Crystal record: PbGaO2F (P4/mmm)

This crystal was derived from BaGaO2F (P4/mmm; itself a randomly generated crystal) by replacing Ba by Sr, then replacing Sr by Pb.

We optimised the atoms and lattice with plane-wave PBEsol in ABINIT, keeping the symmetry. We then ran the hybrid r2SCAN0 (VASP) and TASK (GPAW) on the result. For comparison we relaxed it with the machine-learned potential SevenNet-0.

Computing times, on virtual CPUs of a shared server
Method | k-points | One run
PBEsol (ABINIT) | 7×7×7 | 87 s on 4 CPUs
TASK (GPAW) | 7×7×7 | not given
r2SCAN0 (VASP) | 4×4×4 | not given
SevenNet-0 | n/a | under 1 s on 1 CPU
One run is the wall time to compute the 5-atom cell from scratch, at fixed geometry with those k-points, plus any analysis of its bands, orbitals and charges, which differs between methods.

A machine-learned potential finds that this structure, once disturbed, distorts and gains at least 137 meV per atom. Spin-orbit coupling is left out of the properties listed below, though the crystal holds Pb.

{"space_group": "P4/mmm (No. 123)", "abc_angstrom": [3.903, 3.903, 3.979], "angles": [90, 90, 90], "sites": [["O", "2f", 0, 0.5, 0], ["F", "1b", 0, 0, 0.5], ["Ga", "1a", 0, 0, 0], ["Pb", "1d", 0.5, 0.5, 0.5]]}

Ga has 2 F at 1.99 and 4 O at 1.95 Å.

Property | Method and value
Band gap (eV) | PBEsol gives 1.86, r2SCAN0 gives 4.22, TASK gives 3.26
Formation energy (eV/atom) | PBEsol gives −1.732, SevenNet-0 gives −1.672
Volume per atom (Å³) | PBEsol gives 12.12, SevenNet-0 gives 12.66
Bulk modulus (GPa) | SevenNet-0 gives 138
Harmonic-mean electron mass (m_e) | TASK gives 0.370

In PBEsol the gap is indirect; the valence edge is mainly O p; the conduction edge is mainly Ga s.

At 0 K, SevenNet-0 finds it unstable, with imaginary vibration at the zone centre (down to 169i cm⁻¹).